Relaxed point defects in SnSO5 (C2/c)

Each is one defect in a periodic cell, named by the atoms that it adds and removes. Nearby atoms may have rearranged, and its site needn't be the most stable one. Unless it was free, the lattice is the bulk crystal's, which may come from another functional.

One O vacancy (O49S10Sn10, charge +2), loosely relaxed in r2SCAN:
69
Lattice="-6.6677 -4.1437 6.2776 -7.2878 -4.1437 -6.495 3.1788 -8.2873 -6.3319" pbc="T T T"
S -4.901 -10.874 -11.256
O -4.243 -11.692 -10.256
Sn -5.846 -8.405 -9.32
O -3.814 -8.76 -9.058
O -7.183 -12.933 -9.046
O -2.063 -10.412 -8.821
S -6.497 -13.771 -8.052
S -3.015 -9.58 -8.075
O -6.654 -9.299 -7.866
O -3.952 -10.398 -7.295
O -2.292 -8.646 -7.209
O -5.803 -12.905 -7.086
Sn -3.804 -12.396 -6.463
Sn -0.297 -8.248 -6.457
Sn -7.325 -8.341 -6.341
O -8.959 -11.934 -5.777
O -5.315 -7.789 -5.806
O 1.735 -7.521 -5.785
O -10.538 -14.104 -5.578
O -0.089 -10.225 -5.647
O -3.618 -6.09 -5.57
O -7.198 -10.29 -5.5
O -4.585 -11.649 -4.873
O -1.001 -7.46 -4.851
S -8.187 -11.122 -4.8
O -8.125 -7.483 -4.845
S -4.595 -6.923 -4.848
O -2.097 -10.194 -4.32
O -9.141 -10.273 -4.066
O -5.575 -6.086 -4.131
O 1.369 -5.823 -4.135
O -7.468 -12.033 -3.901
O -3.868 -7.774 -3.887
Sn -1.85 -8.331 -3.371
Sn -5.379 -12.423 -3.313
Sn -8.915 -8.25 -3.272
Sn -5.404 -4.133 -3.279
O -12.137 -10.584 -2.629
O -6.865 -8.672 -2.586
O -5.213 -10.43 -2.468
O -3.472 -4.757 -2.485
O -8.687 -6.341 -2.404
O -1.802 -6.479 -2.225
O -2.564 -9.301 -1.869
O -6.075 -13.161 -1.69
S -6.148 -9.591 -1.705
O -9.705 -9.057 -1.725
O -6.272 -4.866 -1.746
S -2.743 -5.584 -1.532
O -7.114 -10.413 -0.964
O -10.653 -6.326 -0.993
O -0.143 -2.359 -0.981
O -12.418 -8.943 -0.868
O -3.751 -6.452 -0.778
O -5.36 -8.776 -0.712
O -2.055 -4.752 -0.554
Sn -3.33 -8.413 -0.395
Sn -10.439 -8.279 -0.136
O -4.941 -3.668 0.44
O -8.417 -7.804 0.529
O -6.727 -6.082 0.73
O -11.283 -7.526 1.42
S -4.255 -2.78 1.396
S -7.682 -6.939 1.454
O -8.636 -6.139 2.239
O -6.893 -7.815 2.363
O -3.587 -3.588 2.422
O -6.538 -4.723 3.688
S -5.857 -5.587 4.643

One O vacancy (O49S10Sn10, charge +1, atomic moments summing to 0.7 μB), loosely relaxed in r2SCAN:
69
Lattice="-6.6677 -4.1437 6.2776 -7.2878 -4.1437 -6.495 3.1788 -8.2873 -6.3319" pbc="T T T"
S -4.903 -11.053 -11.251
O -4.219 -11.886 -10.267
Sn -5.73 -8.332 -9.603
O -3.718 -8.79 -9.079
O -7.202 -12.936 -9.046
O -2.02 -10.468 -8.772
S -6.5 -13.779 -8.069
S -2.996 -9.618 -8.072
O -6.525 -9.104 -8.037
O 0.525 -9.023 -7.97
O -3.971 -10.437 -7.332
O -5.798 -12.92 -7.104
O -2.299 -8.717 -7.149
Sn -3.809 -12.398 -6.456
Sn -7.282 -8.301 -6.466
Sn -0.318 -8.281 -6.409
O -8.856 -11.944 -5.818
O -5.294 -7.775 -5.833
O 1.707 -7.732 -5.752
O -10.558 -14.326 -5.635
O -7.153 -10.25 -5.584
O -0.126 -10.234 -5.574
O -3.606 -6.082 -5.57
O -4.608 -11.651 -4.871
S -8.125 -11.083 -4.859
O -8.078 -7.523 -4.902
S -4.588 -6.924 -4.861
O -1.078 -7.523 -4.811
O -9.114 -10.242 -4.154
O -2.098 -10.217 -4.167
O -5.572 -6.088 -4.146
O 1.378 -6.043 -4.085
O -7.411 -11.941 -3.909
O -3.881 -7.778 -3.896
Sn -5.378 -12.407 -3.281
Sn -8.883 -8.254 -3.316
Sn -1.896 -8.307 -3.252
Sn -5.383 -4.154 -3.273
O -12.149 -10.495 -2.625
O -6.884 -8.725 -2.597
O -3.43 -4.701 -2.531
O -5.209 -10.442 -2.403
O -8.691 -6.333 -2.442
O -1.757 -6.405 -2.266
O -9.681 -9.038 -1.752
S -6.185 -9.617 -1.669
O -2.675 -9.108 -1.689
O -6.212 -4.883 -1.704
S -2.716 -5.537 -1.564
O -7.162 -10.465 -0.966
O -10.655 -6.334 -1.018
O -0.159 -2.261 -0.964
O -12.428 -8.867 -0.867
O -3.72 -6.367 -0.816
O -5.469 -8.786 -0.659
O -2.008 -4.688 -0.605
Sn -10.454 -8.282 -0.163
Sn -3.46 -8.34 -0.122
O -8.45 -7.746 0.472
O -4.981 -3.659 0.535
O -6.732 -6.073 0.758
O -11.258 -7.543 1.422
S -7.731 -6.919 1.444
S -4.282 -2.783 1.486
O -8.687 -6.097 2.202
O -7.005 -7.818 2.373
O -3.578 -3.608 2.476
O -6.554 -4.648 3.697
S -5.856 -5.528 4.638

One Sn vacancy (O50S10Sn9, charge -4), loosely relaxed in r2SCAN:
69
Lattice="-6.6677 -4.1437 6.2776 -7.2878 -4.1437 -6.495 3.1788 -8.2873 -6.3319" pbc="T T T"
S -4.838 -11.105 -11.206
O -4.194 -12.04 -10.206
O -6.995 -12.983 -9.124
O -3.651 -8.793 -8.871
O -1.989 -10.521 -8.683
S -6.385 -13.822 -8.11
O -6.475 -8.962 -8.138
S -2.96 -9.673 -7.956
O 0.481 -9.038 -7.959
O -3.938 -10.541 -7.257
O -5.699 -12.988 -7.106
O -2.24 -8.882 -6.952
Sn -7.358 -8.276 -6.564
Sn -0.24 -8.294 -6.317
O -8.585 -11.875 -5.989
O -5.357 -7.689 -5.93
O 1.697 -7.867 -5.653
O -10.561 -14.449 -5.605
O -6.99 -10.1 -5.567
O -3.656 -6.034 -5.623
S -8.013 -11.05 -5
O -8.082 -7.533 -4.924
S -4.636 -6.901 -4.925
O -4.524 -11.704 -4.842
O -1.123 -7.611 -4.742
O -2.074 -10.301 -4.285
O -9.035 -10.227 -4.277
O -5.607 -6.052 -4.198
O -3.946 -7.782 -4.01
O -7.316 -11.834 -3.933
O 1.426 -6.209 -3.941
Sn -8.861 -8.366 -3.362
Sn -5.386 -4.143 -3.274
Sn -5.41 -12.354 -3.248
Sn -1.919 -8.295 -3.101
O -6.954 -8.886 -2.677
O -3.401 -4.531 -2.675
O -8.586 -6.452 -2.401
O -1.736 -6.222 -2.444
O -5.233 -10.491 -2.335
O -12.195 -10.414 -2.322
O -9.743 -9.015 -1.764
O -2.633 -9.209 -1.688
S -2.759 -5.469 -1.675
O -6.181 -4.932 -1.697
S -6.252 -9.665 -1.61
O -10.602 -6.321 -1.079
O -7.272 -10.613 -1.035
O -3.706 -6.266 -1.001
O -0.256 -2.11 -0.782
O -12.57 -8.658 -0.748
O -2.006 -4.564 -0.731
O -5.676 -8.836 -0.628
Sn -10.545 -8.228 -0.196
Sn -6.9 -4.205 -0.076
O -8.565 -7.732 0.5
O -4.875 -3.77 0.473
O -3.234 -2.031 0.726
O -6.842 -6.111 0.807
O -11.264 -7.499 1.425
S -4.24 -2.846 1.443
S -7.879 -6.899 1.505
O -4.341 -7.368 1.58
O -8.859 -5.983 2.129
O -7.269 -7.737 2.518
O -3.546 -3.654 2.464
Sn -5.055 -8.278 2.994
O -6.613 -4.631 3.758
S -5.919 -5.438 4.778

One interstitial O atom (O51S10Sn10, charge -2), loosely relaxed in r2SCAN:
71
Lattice="-6.6677 -4.1437 6.2776 -7.2878 -4.1437 -6.495 3.1788 -8.2873 -6.3319" pbc="T T T"
S -4.853 -11.086 -11.254
O -4.178 -12.019 -10.334
O -7.142 -12.978 -9.04
O -3.72 -8.711 -8.91
O -2.089 -10.471 -8.795
O -6.496 -9.006 -8.163
S -6.441 -13.915 -8.131
S -3.04 -9.652 -8.016
O -4.041 -10.522 -7.363
O -5.728 -13.102 -7.127
O -2.32 -8.893 -6.981
Sn -7.258 -8.367 -6.52
Sn -0.305 -8.289 -6.378
O -8.758 -11.855 -6.286
O -7.051 -10.365 -5.996
O -5.243 -7.736 -5.936
O 1.703 -7.744 -5.755
O -10.51 -14.39 -5.638
O -3.532 -6.094 -5.574
S -7.99 -11.146 -5.078
S -4.526 -6.966 -4.911
O -4.527 -11.636 -4.825
O -7.909 -7.712 -4.827
O -1.064 -7.59 -4.759
O -9.246 -10.331 -4.662
O -7.422 -12.518 -4.647
O -5.485 -6.149 -4.14
O -1.929 -10.318 -4.036
O -3.833 -7.888 -4.012
O 1.489 -6.114 -3.994
O -7.252 -10.507 -3.672
Sn -5.779 -12.086 -3.411
Sn -8.587 -8.782 -3.352
Sn -5.375 -4.168 -3.308
Sn -1.844 -8.369 -3.183
O -12.378 -10.39 -2.651
O -3.402 -4.616 -2.633
O -8.72 -6.493 -2.53
O -1.755 -6.344 -2.434
O -5.18 -10.359 -2.177
O -6.792 -8.477 -2.163
O -6.36 -13.027 -1.816
O -9.674 -9.187 -1.805
O -2.828 -9.07 -1.704
S -2.702 -5.5 -1.681
O -6.18 -4.874 -1.707
S -6.12 -9.537 -1.4
O -10.673 -6.423 -1.103
O -3.698 -6.33 -0.984
O -7.148 -10.395 -0.763
O -12.447 -8.88 -0.791
O -0.226 -2.234 -0.819
O -1.976 -4.645 -0.738
O -5.372 -8.853 -0.339
Sn -10.453 -8.329 -0.243
Sn -6.982 -4.157 -0.097
Sn -3.365 -8.254 -0.017
O -8.518 -7.675 0.434
O -4.978 -3.587 0.476
O -6.761 -6.075 0.761
O -3.237 -1.958 0.754
O -11.236 -7.602 1.375
S -7.791 -6.894 1.457
S -4.178 -2.855 1.485
O -4.206 -7.497 1.556
O -8.677 -6.061 2.243
O -7.084 -7.865 2.317
O -3.442 -3.774 2.317
Sn -5.106 -8.222 3.058
O -6.767 -4.516 3.937
S -6 -5.455 4.712

One interstitial O atom (O51S10Sn10, charge -1, atomic moments summing to 0.9 μB), relaxed in r2SCAN:
71
Lattice="-6.6677 -4.1437 6.2776 -7.2878 -4.1437 -6.495 3.1788 -8.2873 -6.3319" pbc="T T T"
S -4.875 -11.029 -11.269
O -4.17 -11.835 -10.256
O -7.154 -12.963 -9.069
O -3.708 -8.798 -8.984
O -2.004 -10.48 -8.743
S -6.455 -13.841 -8.118
O -6.469 -9.089 -8.119
S -2.98 -9.636 -8.027
O 0.573 -9.061 -7.936
O -3.943 -10.476 -7.287
O -5.74 -13.005 -7.142
O -2.261 -8.774 -7.078
Sn -7.284 -8.434 -6.503
Sn -0.257 -8.291 -6.392
O -8.917 -11.362 -6.294
O -5.301 -7.759 -5.869
O -10.587 -14.331 -5.721
O 1.736 -7.803 -5.698
O -6.998 -10.317 -5.597
O -3.597 -6.091 -5.563
O -8.076 -12.713 -4.935
S -8.052 -11.188 -4.919
O -8.054 -7.644 -4.922
S -4.584 -6.951 -4.878
O -4.512 -11.686 -4.843
O -1.076 -7.567 -4.813
O -9.089 -10.326 -4.212
O -2.025 -10.269 -4.074
O -5.542 -6.116 -4.123
O 1.398 -6.056 -4.093
O -3.875 -7.845 -3.955
O -7.186 -11.429 -3.552
Sn -5.392 -12.351 -3.255
Sn -8.827 -8.438 -3.342
Sn -5.384 -4.132 -3.3
Sn -1.874 -8.299 -3.229
O -3.392 -4.532 -2.681
O -6.833 -8.798 -2.605
O -12.174 -10.503 -2.517
O -8.682 -6.416 -2.504
O -1.767 -6.279 -2.508
O -5.073 -10.449 -2.267
O -9.651 -9.093 -1.73
O -2.693 -9.028 -1.662
S -2.717 -5.45 -1.742
O -6.189 -4.878 -1.719
S -6.091 -9.601 -1.621
O -10.638 -6.377 -1.077
O -3.747 -6.283 -1.1
O -0.166 -2.283 -0.864
O -7.039 -10.426 -0.842
O -12.457 -8.854 -0.802
O -1.994 -4.623 -0.768
O -5.417 -8.67 -0.707
Sn -10.464 -8.301 -0.179
Sn -3.416 -8.171 -0.072
Sn -6.948 -4.147 -0.111
O -8.489 -7.758 0.516
O -4.945 -3.64 0.535
O -6.781 -6.089 0.751
O -3.256 -1.959 0.821
O -11.296 -7.534 1.372
O -4.269 -7.503 1.529
S -7.779 -6.901 1.477
S -4.23 -2.815 1.523
O -8.743 -6.041 2.18
O -7.077 -7.757 2.445
O -3.53 -3.695 2.464
Sn -5.075 -8.275 3.086
O -6.585 -4.68 3.766
S -5.883 -5.55 4.715

One interstitial S atom (O50S11Sn10, charge +4), loosely relaxed in r2SCAN:
71
Lattice="-6.6677 -4.1437 6.2776 -7.2878 -4.1437 -6.495 3.1788 -8.2873 -6.3319" pbc="T T T"
S -4.846 -11.002 -11.202
O -4.162 -11.808 -10.175
O -7.177 -12.879 -9.078
O -3.848 -9.001 -8.814
O -2.054 -10.58 -8.452
S -6.515 -13.765 -8.116
O -6.497 -8.998 -8.06
S -2.877 -9.528 -7.928
O 0.366 -9.147 -7.814
O -7.498 -14.557 -7.38
O -5.779 -12.888 -7.125
O -2.275 -8.596 -7.027
O -3.813 -10.537 -6.74
Sn -7.314 -8.211 -6.497
Sn -0.17 -8.179 -6.247
O -8.697 -11.813 -5.951
O -5.252 -7.815 -5.868
O 1.791 -7.784 -5.673
O -3.613 -6.038 -5.684
O -10.525 -14.329 -5.64
O -0.356 -10.323 -5.593
O -6.969 -10.166 -5.563
S -4.009 -10.294 -5.11
O -4.474 -11.761 -4.932
S -7.968 -11.056 -4.928
O -8.168 -7.496 -4.906
S -4.565 -6.885 -4.949
O -1.125 -7.502 -4.768
O -2.558 -10.254 -4.507
O -5.598 -6.054 -4.304
O -7.254 -12.036 -4.068
O -8.907 -10.284 -4.101
O 1.391 -6.048 -4.069
O -3.835 -7.68 -3.941
Sn -5.357 -4.176 -3.417
Sn -8.738 -8.308 -3.275
Sn -5.497 -12.55 -3.094
Sn -1.843 -7.983 -3.077
O -5.175 -10.538 -2.554
O -12.25 -10.426 -2.581
O -6.77 -8.739 -2.644
O -8.691 -6.308 -2.459
O -3.428 -4.525 -2.541
O -1.657 -6.12 -2.305
O -6.106 -5.109 -1.908
O -9.69 -9.007 -1.793
S -6.089 -9.658 -1.728
O -2.666 -8.984 -1.675
S -2.722 -5.371 -1.575
O -7.079 -10.52 -1.054
O -12.504 -8.678 -0.942
O -3.651 -6.312 -0.926
O -0.213 -2.126 -0.863
O -5.333 -8.904 -0.747
O -2.052 -4.533 -0.574
Sn -6.961 -4.566 -0.351
Sn -10.539 -8.242 -0.242
Sn -3.404 -8.252 -0.02
O -8.532 -7.756 0.501
O -5.003 -3.962 0.483
O -6.75 -6.175 0.819
O -11.23 -7.44 1.377
S -4.349 -3.028 1.366
S -7.849 -6.953 1.493
O -4.228 -7.534 1.576
O -8.792 -5.983 2.1
O -7.206 -7.773 2.513
O -3.868 -3.541 2.602
Sn -5.195 -8.242 3.079
O -6.68 -4.623 3.664
S -5.921 -5.452 4.654

One interstitial Sn atom (O50S10Sn11, charge +4), loosely relaxed in r2SCAN:
71
Lattice="-6.6677 -4.1437 6.2776 -7.2878 -4.1437 -6.495 3.1788 -8.2873 -6.3319" pbc="T T T"
S -4.878 -11.041 -11.268
O -4.21 -11.919 -10.29
O -7.075 -12.887 -9.071
O -3.845 -8.924 -8.847
O -2.136 -10.563 -8.473
S -6.426 -13.765 -8.078
O -6.522 -9.018 -8.054
S -3.014 -9.571 -7.866
O 0.408 -9.135 -7.887
O -7.446 -14.545 -7.361
O -5.717 -12.902 -7.106
O -2.304 -8.609 -7.043
O -3.922 -10.369 -6.845
Sn -7.532 -8.209 -6.636
Sn -0.258 -8.224 -6.329
O -8.616 -11.688 -6.033
O -5.346 -8.02 -5.75
O 1.717 -7.737 -5.773
O -10.531 -14.359 -5.669
O -3.692 -6.194 -5.697
O -0.317 -10.21 -5.515
O -6.829 -10.142 -5.447
O -8.188 -7.514 -4.969
O -4.598 -11.844 -4.863
S -7.933 -11.071 -4.897
Sn -4.607 -9.844 -4.862
S -4.616 -6.958 -4.904
O -1.121 -7.44 -4.798
O -2.383 -10.136 -4.247
O -5.569 -6.186 -4.151
O -7.302 -12.089 -4.057
O -8.867 -10.258 -4.123
O 1.406 -6.074 -4.074
O -3.876 -7.98 -4.013
Sn -8.949 -8.238 -3.359
Sn -5.429 -4.098 -3.326
Sn -5.443 -12.656 -3.203
Sn -1.698 -8.168 -3.119
O -5.267 -10.358 -2.88
O -6.882 -8.59 -2.66
O -3.472 -4.656 -2.661
O -12.239 -10.473 -2.562
O -8.642 -6.344 -2.435
O -1.719 -6.246 -2.347
S -6.166 -9.553 -1.842
O -9.704 -9.04 -1.786
O -6.166 -4.998 -1.8
O -2.63 -9.014 -1.666
S -2.796 -5.489 -1.668
O -7.047 -10.544 -1.242
O -3.741 -6.396 -1.003
O -5.318 -8.921 -0.866
O -12.477 -8.752 -0.888
O -0.231 -2.125 -0.887
O -2.169 -4.617 -0.651
Sn -10.509 -8.221 -0.239
Sn -6.905 -4.375 -0.172
Sn -3.38 -8.277 -0.034
O -8.492 -7.848 0.464
O -5.061 -3.753 0.646
O -6.774 -6.184 0.781
O -11.258 -7.533 1.389
S -7.793 -7.036 1.452
S -4.445 -2.767 1.538
O -4.192 -7.554 1.553
O -8.777 -6.166 2.148
O -7.108 -7.879 2.429
O -3.772 -3.425 2.653
Sn -5.123 -8.298 3.081
O -6.622 -4.607 3.687
S -5.894 -5.468 4.656

One interstitial Sn atom (O50S10Sn11, charge +2), loosely relaxed in r2SCAN:
71
Lattice="-6.6677 -4.1437 6.2776 -7.2878 -4.1437 -6.495 3.1788 -8.2873 -6.3319" pbc="T T T"
S -4.892 -11.051 -11.25
O -4.174 -11.866 -10.26
Sn -5.675 -8.299 -9.65
O -7.114 -12.835 -9.065
O -3.729 -8.849 -8.889
O -2.006 -10.496 -8.644
S -6.444 -13.75 -8.126
O -6.436 -9.013 -8.017
S -2.996 -9.674 -7.938
O 0.401 -9.177 -7.893
O -7.476 -14.547 -7.436
O -3.952 -10.574 -7.19
O -5.713 -12.948 -7.127
O -2.329 -8.83 -6.94
Sn -7.384 -8.195 -6.558
Sn -0.287 -8.304 -6.322
O -8.735 -11.877 -5.961
O -5.278 -7.59 -5.883
O -10.589 -14.369 -5.717
O 1.69 -7.792 -5.699
O -7.038 -10.201 -5.587
O -3.58 -5.915 -5.612
O -0.126 -10.238 -5.451
O -4.599 -11.957 -4.87
S -8.048 -11.098 -4.927
O -8.061 -7.522 -4.899
S -4.587 -6.708 -4.91
Sn -4.575 -9.831 -4.821
O -1.124 -7.463 -4.807
O -5.622 -5.89 -4.276
O -9.013 -10.275 -4.186
O -2.111 -10.191 -4.076
O 1.406 -6.066 -4.053
O -7.34 -12.004 -4.011
O -3.886 -7.51 -3.881
Sn -8.885 -8.296 -3.347
Sn -5.357 -4.045 -3.329
Sn -5.453 -12.68 -3.211
Sn -1.784 -8.145 -3.148
O -6.863 -8.838 -2.692
O -12.21 -10.464 -2.551
O -3.387 -4.632 -2.636
O -5.247 -10.6 -2.524
O -8.675 -6.319 -2.516
O -1.653 -6.256 -2.275
O -9.672 -9.004 -1.758
O -6.078 -4.971 -1.788
S -6.194 -9.717 -1.728
O -2.751 -8.983 -1.712
S -2.711 -5.446 -1.625
O -7.168 -10.575 -1.049
O -12.464 -8.734 -0.893
O -3.668 -6.311 -0.917
O -0.21 -2.135 -0.891
O -5.437 -8.927 -0.768
O -2.053 -4.557 -0.647
Sn -10.491 -8.172 -0.221
Sn -6.888 -4.379 -0.179
Sn -3.47 -8.275 -0.059
O -8.446 -7.844 0.458
O -5.019 -3.625 0.59
O -6.729 -6.202 0.789
O -11.232 -7.39 1.381
O -4.234 -7.546 1.546
S -7.74 -7.058 1.461
S -4.3 -2.792 1.562
O -8.73 -6.226 2.188
O -7.05 -7.916 2.422
O -3.627 -3.64 2.545
O -6.612 -4.626 3.691
S -5.877 -5.464 4.662

One interstitial Sn atom (O50S10Sn11, charge +3, atomic moments summing to 0.9 μB), loosely relaxed in r2SCAN:
71
Lattice="-6.6677 -4.1437 6.2776 -7.2878 -4.1437 -6.495 3.1788 -8.2873 -6.3319" pbc="T T T"
S -4.889 -11.051 -11.263
O -4.201 -11.907 -10.282
O -7.106 -12.886 -9.082
O -3.805 -8.946 -8.904
O -2.053 -10.544 -8.559
S -6.438 -13.758 -8.098
O -6.492 -9.017 -8.036
S -2.997 -9.63 -7.918
O 0.401 -9.155 -7.892
O -7.456 -14.54 -7.377
O -5.72 -12.901 -7.132
O -3.905 -10.477 -6.993
O -2.321 -8.68 -7.042
Sn -7.472 -8.199 -6.597
Sn -0.277 -8.26 -6.331
O -8.696 -11.746 -6.017
O -5.335 -7.793 -5.82
O 1.703 -7.76 -5.753
O -10.557 -14.363 -5.683
O -3.652 -6.047 -5.661
O -6.942 -10.155 -5.502
O -0.25 -10.241 -5.522
O -4.605 -11.896 -4.871
S -8.001 -11.083 -4.914
Sn -4.605 -9.848 -4.862
O -8.157 -7.514 -4.941
S -4.61 -6.833 -4.91
O -1.117 -7.454 -4.803
O -2.273 -10.147 -4.196
O -5.6 -6.037 -4.206
O -7.328 -12.076 -4.072
O -8.937 -10.28 -4.125
O 1.396 -6.081 -4.069
O -3.878 -7.74 -3.957
Sn -8.925 -8.261 -3.348
Sn -5.398 -4.081 -3.334
Sn -5.458 -12.666 -3.21
Sn 1.561 -4.165 -3.183
Sn -1.75 -8.162 -3.137
O -5.297 -10.479 -2.729
O -12.236 -10.477 -2.559
O -6.885 -8.681 -2.643
O -3.431 -4.644 -2.649
O -8.654 -6.339 -2.453
O -1.691 -6.255 -2.319
S -6.198 -9.637 -1.782
O -9.707 -9.026 -1.778
O -6.124 -4.988 -1.796
O -2.691 -9.009 -1.69
S -2.762 -5.478 -1.652
O -7.134 -10.562 -1.148
O -3.72 -6.369 -0.982
O -12.484 -8.748 -0.893
O -0.237 -2.132 -0.896
O -5.376 -8.962 -0.801
O -2.121 -4.61 -0.64
Sn -10.511 -8.205 -0.231
Sn -6.899 -4.381 -0.181
Sn -3.429 -8.283 -0.05
O -8.482 -7.857 0.464
O -5.045 -3.74 0.661
O -6.769 -6.198 0.775
O -11.255 -7.464 1.382
O -4.226 -7.557 1.545
S -7.782 -7.049 1.453
S -4.386 -2.78 1.55
O -8.767 -6.191 2.158
O -7.094 -7.894 2.427
O -3.701 -3.478 2.634
O -6.626 -4.622 3.682
S -5.897 -5.471 4.654

O in place of one S atom (O51S9Sn10, charge +2), loosely relaxed in r2SCAN:
70
Lattice="-6.6677 -4.1437 6.2776 -7.2878 -4.1437 -6.495 3.1788 -8.2873 -6.3319" pbc="T T T"
O -5.046 -12.74 -10.828
O -4.394 -12.075 -9.844
O -3.749 -8.854 -9.102
O -7.209 -12.853 -8.952
O -2.016 -10.464 -8.709
S -3.086 -9.672 -8.082
O -6.438 -9.024 -8.08
S -6.513 -13.767 -8.032
O -4.054 -10.533 -7.401
O -7.509 -14.608 -7.345
O -2.478 -8.757 -7.08
O -5.782 -12.969 -7.038
Sn -7.224 -8.259 -6.47
Sn -0.564 -8.284 -6.516
Sn -3.819 -12.432 -6.423
O -8.809 -11.879 -5.905
O -5.25 -7.704 -5.86
O -7.096 -10.208 -5.629
O -0.167 -10.18 -5.592
O 2.455 -8.038 -5.526
O -3.551 -6.03 -5.54
O -4.587 -11.611 -4.866
S -8.091 -11.04 -4.924
O -8.051 -7.481 -4.912
S -4.526 -6.907 -4.86
O -0.969 -7.525 -4.796
O -9.07 -10.197 -4.212
O -2.062 -10.206 -4.083
O 1.451 -6.416 -4.098
O -5.486 -6.102 -4.076
O -7.396 -11.914 -3.963
O -3.803 -7.815 -3.957
Sn -5.391 -12.364 -3.296
Sn -12.356 -12.265 -3.324
Sn -8.879 -8.25 -3.337
Sn -1.849 -8.299 -3.233
Sn -5.255 -4.149 -3.237
O -6.898 -8.777 -2.676
O -3.268 -4.534 -2.678
O -12.154 -10.354 -2.621
O -8.733 -6.303 -2.461
O -5.193 -10.445 -2.393
O -1.688 -6.33 -2.386
S -6.174 -9.591 -1.701
O -9.666 -9.001 -1.747
S -2.604 -5.412 -1.698
O -6.125 -4.887 -1.673
O -6.107 -13.075 -1.638
O -2.698 -9.029 -1.631
O -3.675 -6.188 -1.002
O -7.122 -10.415 -0.919
O -0.135 -2.205 -0.947
O -12.43 -8.783 -0.835
O -5.46 -8.698 -0.768
O -1.899 -4.604 -0.715
Sn -10.464 -8.248 -0.16
Sn -3.499 -8.06 -0.188
O -8.505 -7.718 0.538
O -5.025 -3.588 0.532
O -6.77 -6.065 0.795
O -4.731 -10.58 1.04
O -11.406 -7.502 1.374
O -4.282 -7.721 1.496
S -7.76 -6.905 1.502
S -4.283 -2.757 1.489
O -8.701 -6.072 2.275
O -7.036 -7.814 2.415
O -3.547 -3.618 2.413
O -6.588 -4.542 3.757
S -5.864 -5.428 4.665

O in place of one S atom (O51S9Sn10, charge +4, atomic moments summing to 1.7 μB), loosely relaxed in r2SCAN:
70
Lattice="-6.6677 -4.1437 6.2776 -7.2878 -4.1437 -6.495 3.1788 -8.2873 -6.3319" pbc="T T T"
O -4.927 -11.016 -11.155
O -3.745 -9.033 -9.274
O -7.157 -12.877 -9.038
O -1.949 -10.566 -8.733
S -3.064 -9.742 -8.2
S -6.48 -13.778 -8.093
O -6.427 -9.021 -8.101
O 0.578 -8.91 -7.832
O -4.022 -10.58 -7.47
O -2.491 -8.735 -7.265
O -5.771 -12.955 -7.086
O 1.379 -8.471 -6.807
Sn -7.187 -8.313 -6.454
Sn -3.91 -12.356 -6.35
Sn -0.782 -8.245 -6.301
O -8.812 -11.989 -5.801
O -5.24 -7.641 -5.85
O -10.79 -14.565 -5.691
O -0.295 -10.183 -5.718
O -7.086 -10.299 -5.635
O -3.512 -5.994 -5.529
O -4.59 -11.386 -4.865
S -8.066 -11.108 -4.885
O -7.931 -7.51 -4.876
S -4.462 -6.905 -4.855
O -1.067 -7.436 -4.612
O -9.014 -10.255 -4.153
O -2.077 -10.231 -4.092
O 1.405 -6.231 -4.103
O -3.766 -7.852 -3.986
O -5.368 -6.069 -3.996
O -7.339 -11.967 -3.901
Sn -5.33 -12.303 -3.374
Sn -8.835 -8.287 -3.379
Sn -4.922 -4.141 -3.387
Sn -1.879 -8.341 -3.083
O -7.064 -4.355 -2.866
O -12.163 -10.356 -2.547
O -6.874 -8.803 -2.535
O -8.681 -6.334 -2.468
O -3.168 -4.491 -2.49
O -5.224 -10.543 -2.27
O -1.679 -6.379 -2.222
O -9.679 -9.04 -1.825
O -6.27 -4.784 -1.83
S -6.224 -9.692 -1.586
O -2.778 -9.082 -1.544
S -2.601 -5.489 -1.523
O -10.679 -6.314 -1.1
O -7.26 -10.563 -0.95
O -3.735 -6.253 -0.949
O -0.178 -2.232 -0.923
O -12.51 -8.753 -0.811
O -5.534 -8.927 -0.538
O -1.92 -4.721 -0.494
Sn -10.482 -8.252 -0.286
Sn -3.541 -8.169 -0.043
O -8.519 -7.663 0.5
O -5.097 -3.646 0.506
O -6.801 -5.981 0.749
O -11.289 -7.385 1.255
S -4.338 -2.789 1.45
O -4.322 -7.463 1.534
S -7.795 -6.843 1.459
O -8.75 -5.969 2.205
O -3.516 -3.625 2.303
O -7.082 -7.704 2.409
Sn -5.114 -8.095 3.144
O -6.639 -4.596 3.742
S -5.906 -5.451 4.699
